Relaxed structures: amorphous Sb34As20Te46

A learned potential made each cell by melting and quenching, and DFT then relaxed it at 0 K.

A cell of the glass, with its volume free (20 As, 34 Sb and 46 Te atoms), relaxed in r2SCAN+rVV10:
100
Lattice="14.9349 0 0 0 14.9349 0 0 0 14.9349" pbc="T T T"
As 14.455 4.938 0.14
As 11.427 2.519 0.221
Te 2.24 2.959 0.208
Te 6.93 11.883 0.453
Sb 1.314 0.274 0.993
Te 10.751 13.614 1.306
Sb 4.735 2.358 1.453
Sb 12.391 9.555 1.465
Te 0.881 6.732 1.583
As 2.298 10.732 1.57
As 12.989 3.663 1.751
Te 11.107 7.02 1.794
As 5.029 13.145 1.908
As 6.338 9.114 2.003
Sb 9.942 10.959 2.13
Te 7.751 1.136 2.275
Te 14.092 1.411 2.596
Sb 4.965 6.81 2.596
Te 0.633 12.503 2.772
Te 3.188 0.506 3.101
Te 8.39 4.73 3.077
As 4.173 11.157 3.149
Sb 7.145 13.543 3.467
Te 1.188 4.537 3.588
As 8.068 8.711 3.686
Te 13.989 9.123 3.831
Sb 11.831 14.1 3.894
Te 4.524 3.74 4.272
Te 3.245 8.294 4.341
Sb 13.485 5.661 4.483
Sb 7.096 2.652 4.653
Sb 6.863 6.476 4.677
Te 10.64 11.783 4.924
Sb 2.584 12.679 4.909
Te 9.998 1.025 5.261
Te 5.657 14.73 5.526
Te 13.223 3.092 5.725
Sb 2.438 5.945 5.709
Sb 7.57 10.483 5.656
As 10.81 8.317 5.844
Te 13.625 11.013 5.939
Te 0.161 14.68 5.918
Te 10.731 5.675 6.002
Sb 1.194 2.304 6.645
Te 14.798 6.817 6.753
Te 1.375 10.779 6.788
Sb 8.051 13.775 6.977
Te 5.129 10.299 7.111
As 8.828 8.727 7.263
As 11.63 0.958 7.391
Sb 8.402 3.4 7.823
Te 3.691 1.51 8.01
Sb 12.432 4.573 8.04
Sb 12.378 9.032 7.972
As 2.998 13.93 8.153
Te 5.082 5.693 8.268
Te 10.893 13.532 8.404
As 10.122 10.418 8.503
Te 7.205 0.96 8.822
Te 6.47 12.06 8.862
Sb 0.408 14 8.91
As 10.704 2.682 8.955
Te 14.928 1.885 9.196
Sb 2.551 4.806 9.154
Te 1.645 7.487 9.84
Sb 6.904 4.61 10.095
Te 11.117 7.092 10.382
Te 7.345 8.929 10.432
Sb 9.531 0.284 10.582
Te 3.295 10.749 10.598
Te 13.611 10.768 10.589
Sb 4.001 13.491 10.598
As 9.914 9.435 10.748
Te 12.47 14.835 11.59
Te 2.725 3.624 11.733
Te 8.248 12.958 11.745
Te 12.893 3.73 11.807
As 7.35 6.714 11.814
As 4.951 7.423 11.813
Te 1.458 14.317 11.829
Sb 5.784 2.42 12.053
Sb 0.311 6.599 12.134
Sb 13.032 8.452 12.404
Te 8.614 2.215 12.608
Sb 12.063 12.17 12.585
Sb 1.152 11.587 12.82
Sb 5.039 11.123 13.172
Sb 10.821 4.624 13.521
Sb 3.659 5.698 13.476
Sb 13.476 1.623 13.652
As 5.131 8.555 14.011
Te 5.045 0.313 14.085
Te 6.109 4.381 14.095
Te 0.828 8.653 14.061
Te 9.518 9.916 14.136
Sb 7.786 14.425 14.189
As 12.492 6.391 14.597
Te 13.962 12.477 14.632
As 3.019 12.244 14.664
Sb 7.653 7.922 14.893

A cell of the glass, with its volume free (20 As, 34 Sb and 46 Te atoms), relaxed in r2SCAN+rVV10:
100
Lattice="14.9355 0 0 0 14.9355 0 0 0 14.9355" pbc="T T T"
Te 0.271 6.652 0.11
Te 7.729 7.574 0.289
Sb 8.31 10.494 0.291
Te 8.732 13.796 0.479
As 8.491 4.182 0.805
Te 11.069 9.896 0.862
As 3.403 10.454 1.147
Sb 0.291 0.514 1.585
As 4.028 1.407 1.636
Te 5.989 4.219 1.613
As 11.352 6.001 1.66
As 9.646 2.242 1.803
Te 1.954 2.99 1.868
Te 2.734 14.03 1.947
As 6.783 14.355 2.145
Sb 2.272 6.474 2.214
Te 13.919 12.77 2.359
Sb 13.277 7.596 2.692
Te 6.629 10.385 2.693
Sb 9.537 7.656 2.772
Te 1.978 9.172 2.964
As 8.065 1.21 3.392
Sb 10.921 4.016 3.515
Te 13.786 1.902 3.659
Sb 11.924 14.632 3.746
Te 9.829 12.129 3.8
As 6.51 3.091 3.941
As 7.226 12.622 3.919
As 4.689 1.392 4.035
Te 0.126 5.83 4.035
Te 8.624 5.436 4.398
Te 5.232 6.259 4.439
Te 1.086 12.348 4.42
Te 11.64 8.271 5.089
Te 2.906 2.625 5.543
Te 10.001 1.37 5.815
Te 4.308 10.007 5.818
Sb 14.828 10.219 5.945
Sb 0.395 0.396 5.97
Te 4.543 13.857 5.997
As 2.093 8.586 6.093
Sb 12.166 5.695 6.208
Te 12.932 13.666 6.22
Sb 10.066 11.847 6.596
As 4.715 6.201 6.92
Te 8.008 9.914 6.955
Sb 8.23 14.121 6.991
Te 6.822 2.681 7.358
Te 14.157 2.761 7.386
Sb 2.178 5.555 7.508
As 9.885 5.162 7.55
Sb 3.969 1.036 7.809
Sb 4.066 11.904 7.966
Sb 11.739 1.267 8.095
As 4.841 8.345 8.267
Te 13.704 6.483 8.415
As 5.822 4.743 8.634
As 2.357 8.046 8.579
Te 1.525 14.498 8.581
Te 0.225 10.776 8.662
Te 6.825 11.641 8.847
Sb 12.077 8.725 9.077
As 10.918 3.597 9.217
Sb 9.453 7.296 9.199
As 3.517 4.099 9.387
Sb 13.577 13.057 9.359
Te 9.171 14.783 9.572
Sb 8.508 2.582 9.866
Te 11.08 11.822 10.003
Sb 0.546 2.094 10.117
Te 5.112 14.105 10.459
Te 5.906 7.232 10.79
Te 3.302 10.297 11.042
As 13.13 1.044 11.051
Sb 3.276 6.041 11.232
Te 0.142 4.894 11.282
Te 9.62 5.711 11.522
Te 12.961 8.428 11.721
Sb 4.699 2.153 11.929
Te 14.724 12.441 11.854
Sb 12.251 3.443 12.011
Te 9.18 9.811 12.147
Sb 3.171 12.902 12.288
Sb 5.569 9.541 12.553
Sb 11.87 10.992 12.624
Te 10.013 1.662 12.704
Te 2.18 1.188 12.771
Sb 7.262 14.002 12.792
Sb 1.59 8.588 13.166
Sb 7.794 3.318 13.296
Sb 14.098 14.926 13.333
Te 4.334 4.629 13.469
Sb 10.243 7.65 13.635
Sb 1.067 3.869 13.89
As 6.208 1.231 13.965
Te 5.268 12.515 14.21
Te 1.221 11.029 14.626
Te 13.37 2.912 14.694
Sb 4.033 8.2 14.688
Te 12.012 13.764 14.793

A cell of the glass, with its volume free (20 As, 34 Sb and 46 Te atoms), relaxed in r2SCAN+rVV10:
100
Lattice="14.9347 0 0 0 14.9347 0 0 0 14.9347" pbc="T T T"
Sb 8.899 10.166 0.04
As 2.724 2.917 0.193
Te 6.357 11.961 0.257
As 1.178 5.571 0.408
As 3.115 0.508 0.492
Te 14.193 3.759 0.616
Sb 0.212 11.565 0.714
Sb 7.216 4.555 0.795
Te 9.854 5.719 0.919
Sb 10.569 2.174 1.001
Te 3.253 8.787 0.983
Te 9.562 14.459 1.433
Sb 6.018 8.562 1.531
As 5.183 0.745 1.815
Te 12.447 11.607 1.85
Sb 0.536 0.457 2.15
Sb 10.728 9.452 2.85
Sb 4.195 2.938 3.023
Te 1.637 5.457 3.008
Te 1.251 12.785 3.026
Te 6 6.207 3.146
Te 12.636 0.425 3.364
Te 8.999 2.86 3.379
Te 0.129 9.183 3.358
Sb 4.962 13.598 3.453
Sb 2.701 8.019 3.637
Te 9.124 11.602 3.704
Sb 9.946 5.484 3.906
Te 12.76 5.136 4.092
Te 5.686 10.024 4.131
As 2.282 1.479 4.249
Te 7.263 14.741 4.628
Sb 7.58 8.151 4.872
Sb 11.438 12.526 5.174
As 5.651 3.325 5.256
As 3.479 14.644 5.435
Te 11.696 8.853 5.494
As 11.964 1.636 5.609
Sb 0.005 10.155 6.111
Sb 1.245 3.126 6.211
Te 3.727 4.866 6.159
Te 2.663 11.125 6.327
Te 14.722 13.785 6.463
Sb 5.474 1.024 6.614
Te 0.55 7.392 6.636
Te 10.38 14.645 6.602
As 8.482 10.141 6.819
Sb 12.514 5.912 6.867
As 13.982 1.288 7.009
Te 9.645 5.24 7.005
As 10.884 10.729 7.127
Te 6.371 6.914 7.186
Te 6.835 12.139 7.289
Sb 8.614 2.638 7.431
As 4.007 8.989 7.364
Te 2.711 1.85 8.245
Sb 1.991 13.9 8.237
Te 13.8 4.196 8.634
As 5.466 10.453 8.797
Sb 6.436 3.762 9.026
Sb 7.605 8.732 8.967
As 1.133 6.984 9.16
Te 0.504 10.96 9.379
Te 11.065 7.962 9.521
Sb 13.092 1.201 9.704
As 2.96 8.595 9.686
Te 10.075 1.906 9.797
Te 12.024 13.452 9.821
Te 5.145 14.194 9.937
Sb 10.704 4.689 10.236
Te 4.643 6.63 10.418
Sb 14.268 8.499 10.555
Te 0.792 14.883 10.721
Sb 10.433 10.39 10.761
Te 7.942 5.203 10.906
Sb 6.424 1.586 10.959
Sb 6.771 11.966 11.113
Sb 14.196 12.567 11.387
Te 1.101 4.402 11.689
As 3.912 2.132 11.793
Te 8.798 13.686 12.211
Sb 13.743 5.945 12.299
Te 8.191 9.433 12.332
Te 12.338 1.811 12.736
As 11.612 4.309 12.808
Te 1.184 8.667 12.828
Te 12.318 10.177 12.841
Te 2.881 12.361 12.885
Sb 3.718 6.01 13.101
As 5.114 11.009 13.072
Sb 4.397 14.761 13.138
Sb 0.575 2.261 13.528
As 4.632 3.495 13.697
Te 8.663 2.63 13.814
Te 6.447 6.691 13.981
Te 10.962 7.927 14.293
Sb 10.846 12.396 14.362
Sb 7.404 14.887 14.433
As 14.509 7.342 14.498
Te 14.151 14.051 14.68

A cell of the glass, with its volume free (20 As, 34 Sb and 46 Te atoms), relaxed in r2SCAN+rVV10:
100
Lattice="14.9522 0 0 0 14.9522 0 0 0 14.9522" pbc="T T T"
Te 7.228 6.433 0.215
Sb 7.581 14.751 0.21
Te 4.859 9.648 0.493
Te 4.343 3.497 0.641
Sb 1.83 7.513 0.624
Te 11.599 6.687 1.008
Te 13.727 13.774 0.993
As 4.871 5.971 1.232
As 10.027 14.49 1.404
Sb 13.723 4.756 1.532
Sb 8.549 9.923 1.525
Sb 2.84 0.274 1.978
Sb 12.247 1.082 2.087
As 5.767 1.987 2.243
As 10.863 11.11 2.211
Te 0.508 1.924 2.449
Te 2.33 12.489 2.428
Te 8.28 2.838 2.508
Te 7.136 12.179 2.494
Sb 8.618 6.199 2.817
As 9.555 12.984 3.348
Te 14.756 6.618 3.525
Te 11.412 3.887 3.606
As 1.963 5.166 3.733
Te 2.995 9.381 3.843
Sb 14.645 13.446 3.799
Te 5.82 5.817 3.862
As 8.401 8.67 3.918
Te 13.643 10.825 3.915
As 4.831 2.817 4.397
Te 3.535 0.428 4.806
As 10.707 8.941 4.822
Te 8.381 0.495 4.902
Te 12.143 14.656 5.087
Sb 3.347 6.954 5.221
Sb 0.88 1.465 5.535
Sb 9.373 5.173 5.58
Sb 0.784 9.925 5.637
Sb 12.645 2.511 5.734
Te 5.535 12.342 5.678
As 6.819 2.433 5.837
As 1.824 3.922 5.912
Sb 6.117 9.3 6.132
As 9.836 10.883 6.117
As 11.069 7.072 6.417
Te 1.224 12.548 6.466
Te 6.809 6.327 6.655
Sb 14.533 4.917 6.887
Sb 7.803 13.701 7.139
Te 10.679 3.315 7.558
Te 1.216 7.175 7.713
Sb 5.844 0.848 7.772
Sb 3.82 12.522 7.947
Te 13.305 9.552 7.97
Sb 8.258 9.869 7.999
Sb 11.545 11.775 8.05
Te 4.091 3.778 8.115
Te 4 9.705 8.166
Sb 9.398 7.296 8.494
Te 1.506 1.015 8.571
Sb 3.712 6.449 8.912
Sb 14.081 14.493 9.063
Te 7.625 2.26 9.469
Sb 0.004 3.733 9.515
Te 9.825 14.541 9.49
As 6.202 4.516 9.607
Te 12.572 2.089 9.667
Te 13.233 6.112 9.914
Te 6.281 12.216 9.925
Te 0.999 11.992 10.084
As 10.184 10.888 10.23
As 10.944 8.53 10.333
Sb 14.255 9.715 10.639
Te 6.73 8.132 11.044
Sb 7.611 14.416 11.221
Te 4.302 1.959 11.475
Te 2.736 5.737 11.506
Te 12.332 11.496 11.725
Te 9.591 5.23 11.966
Te 3.139 9.632 12.022
As 2.885 14.137 11.962
Sb 13.802 14.699 11.963
Sb 5.221 4.489 12.171
Sb 12.495 5.259 12.44
Sb 9.24 8.04 12.384
Sb 5.824 10.642 12.43
Te 0.291 2.103 12.584
As 0.822 12.877 12.565
As 2.647 1.212 13.349
Te 7.995 1.979 13.33
Te 8.48 12.665 13.409
Te 12.464 7.837 13.572
Te 4.743 13.406 13.683
As 3.86 7.727 13.754
Te 0.575 5.313 14.276
Te 12.01 2.532 14.552
Sb 2.578 11.302 14.618
Sb 9.421 3.917 14.837
Te 0.2 9.69 14.948
Sb 11.261 12.59 14.943

A cell of the glass, with its volume free (20 As, 34 Sb and 46 Te atoms), relaxed in r2SCAN+rVV10:
100
Lattice="14.9581 0 0 0 14.9581 0 0 0 14.9581" pbc="T T T"
Sb 3.521 4.419 0.012
As 11.889 4.794 0.33
Te 1.084 10.041 0.338
Sb 4.704 8.115 0.6
As 1.435 5.753 1.133
Te 4.459 10.926 1.173
Sb 7.09 12.146 1.263
As 12.777 12.517 1.31
As 12.545 2.6 1.384
Te 6.488 5.313 1.617
Te 3.018 2.268 1.766
Sb 7.907 2.867 1.844
As 9.433 7.893 1.801
Te 13.08 6.9 2.313
As 2.657 7.587 2.303
As 13.306 14.738 2.259
Te 9.375 14.817 2.364
Te 5.643 14.156 2.648
Sb 10.301 10.273 2.849
Sb 14.434 10.977 2.816
Te 1.566 12.914 2.819
Sb 7.057 7.896 3.094
Te 10.126 3.698 3.375
Sb 1.579 4.236 3.368
Te 13.854 3.112 3.589
Sb 10.611 6.64 3.821
As 11.495 0.112 3.911
Te 4.146 6.199 4.039
Te 7.897 10.783 4.25
As 14.81 14.369 4.201
Te 6.35 2.404 4.525
Te 14.84 6.921 4.477
As 11.391 12.708 4.554
Sb 7.621 14.755 4.659
Te 11.782 9.238 5.139
As 13.739 12.333 5.147
Te 4.067 10.318 5.176
Sb 3.537 13.531 5.511
Te 7.762 6.889 5.591
Te 3.045 1.468 5.833
Sb 2.69 7.893 5.928
Sb 8.42 3.814 6.101
As 9.721 1.42 6.551
Te 11.15 5.091 6.753
As 10.429 12.732 6.829
Sb 9.724 10.115 6.945
Sb 12.13 2.432 7.103
Sb 0.641 0.774 7.153
As 4.863 4.847 7.206
Sb 6.018 10.642 7.288
Te 5.843 13.476 7.304
Te 0.482 4.904 7.402
Te 1.526 13.061 7.467
Te 0.627 9.5 7.651
Sb 13.793 7.212 7.879
Te 4.325 7.236 8.156
Sb 12.723 12.368 8.179
As 6.96 4.298 8.405
Sb 5.775 1.9 8.581
As 3.463 3.296 8.622
Sb 9.12 0.2 8.831
Te 11.603 9.876 9.159
As 11.498 5.651 9.299
Te 7.966 7.944 9.29
Te 4.241 10.463 9.486
Te 11.782 14.521 9.777
Te 0.997 1.368 9.904
Sb 12.081 3.07 9.97
Te 8.059 11.925 10.01
Sb 0.48 4.249 10.193
Sb 1.528 8.907 10.266
Sb 9.017 5.587 10.487
As 3.113 4.7 10.714
Te 14.17 7.302 10.71
Te 9.414 2.249 10.763
Sb 4.065 14.208 10.765
Te 0.927 11.545 11.199
Te 6.068 1.2 11.289
Sb 5.565 7.695 11.445
Sb 9.274 9.544 11.42
Sb 5.712 11.955 11.607
Te 6.486 5.128 12.401
Te 10.664 6.915 12.467
Sb 13.108 11.388 12.616
Sb 9.581 13.531 12.639
Te 2.545 2.993 12.68
Sb 13.539 0.222 13.153
Te 3.153 7.714 13.209
Te 7.088 9.214 13.302
Sb 2.973 11.237 13.276
Te 13.662 4.256 13.438
Te 3.087 14.124 13.478
Te 13.978 8.974 13.862
Te 10.358 11.14 13.95
Te 7.026 13.907 13.876
Te 9.558 3.661 14.326
Sb 8.326 6.285 14.299
Te 11.031 0.328 14.374
As 14.386 12.909 14.417
As 14.516 2.181 14.829

A cell of the glass, with its volume free (20 As, 34 Sb and 46 Te atoms), relaxed in r2SCAN+rVV10:
100
Lattice="14.8542 0 0 0 14.8542 0 0 0 14.8542" pbc="T T T"
Sb 1.229 2.352 0.158
Te 9.335 13.018 0.189
Te 4.102 8.08 0.344
As 10.58 5.212 0.406
Te 3.903 0.725 0.812
Sb 6.806 14.534 0.966
Sb 6.582 6.829 1.179
Sb 12.385 3.526 1.523
Sb 9.707 10.491 1.629
Te 2.003 11.818 1.62
Te 2.261 4.344 1.902
Te 14.614 1.039 2.241
Te 13.843 8.778 2.232
Sb 10.801 14.464 2.162
Sb 4.958 3.362 2.26
Sb 4.659 10.494 2.275
Te 12.811 12.347 2.255
Te 7.992 1.839 2.47
Sb 8.99 5.226 2.559
Te 7.327 9.268 2.845
Sb 3.058 14.213 3.171
Te 10.476 7.532 3.388
Te 13.997 5.327 3.568
Te 5.302 5.926 3.556
Te 5.589 12.955 3.736
Te 9.468 12.13 4.183
Sb 1.673 8.231 4.285
Sb 0.275 2.8 4.425
Te 10.335 3.72 4.637
Te 4.197 1.982 4.718
As 0.859 10.841 4.657
As 12.036 12.133 4.763
Sb 6.768 0.715 5.263
Te 12.78 1.366 5.416
Sb 11.88 5.999 5.398
Te 4.231 9.117 5.366
As 12.438 9.709 5.352
Sb 8.752 9.188 5.823
As 14.346 14.109 5.823
Sb 3.097 11.695 5.939
Te 2.561 5.224 6.275
As 0.17 7.731 6.517
Te 1.736 0.376 6.654
As 14.481 10.167 6.709
Te 9.708 14.762 6.696
Te 6.939 3.182 6.848
Te 8.087 6.567 6.753
Te 6.916 10.763 7.439
Te 10.959 9.751 7.519
Sb 5.472 7.127 7.699
Te 5.552 14.185 7.671
As 2.242 7.334 7.827
Sb 9.48 2.454 8.039
Te 13.313 13.09 8.07
Sb 0.299 2.543 8.18
Te 12.874 4.652 8.361
Te 2.445 11.049 8.601
Sb 5.668 1.737 9.111
Sb 2.781 3.791 9.073
Sb 8.401 13.708 9.111
As 12.264 0.399 9.203
As 10.866 6.261 9.205
As 6.217 9.139 9.345
Sb 1.328 13.593 9.472
As 8.515 8.341 9.826
As 1.65 6.077 9.93
As 8.168 1.32 10.127
As 9.291 4.591 10.146
Te 5.658 5.405 10.131
Te 13.414 8.435 10.284
Te 14.43 1.266 10.613
As 4.735 12.18 10.559
Te 10.816 14.013 11.008
Sb 11.837 10.916 11.103
Te 3.646 14.527 11.116
As 3.677 6.878 11.158
Sb 1.267 9.406 11.337
Sb 14.726 12.008 11.424
As 10.77 3.159 11.538
Sb 13.095 4.553 11.467
As 11.671 6.842 11.468
Sb 8.87 10.291 11.629
Sb 7.922 6.456 11.688
Te 2.54 2.948 11.928
Te 7.064 12.942 11.944
As 3.412 10.884 12.259
Sb 5.492 9.353 13.033
Te 6.835 0.741 13.166
Sb 3.159 5.344 13.359
Te 0.169 13.555 13.695
Te 12.113 10.886 13.933
Sb 9.523 3.104 13.952
Te 0.92 8.677 14.049
Te 8.744 8.754 13.98
Sb 3.051 12.971 14.042
Te 5.775 4.501 14.077
Te 14.132 4.579 14.411
Sb 13.025 8.204 14.511
Te 11.607 1.186 14.571
Te 5.887 11.616 14.81
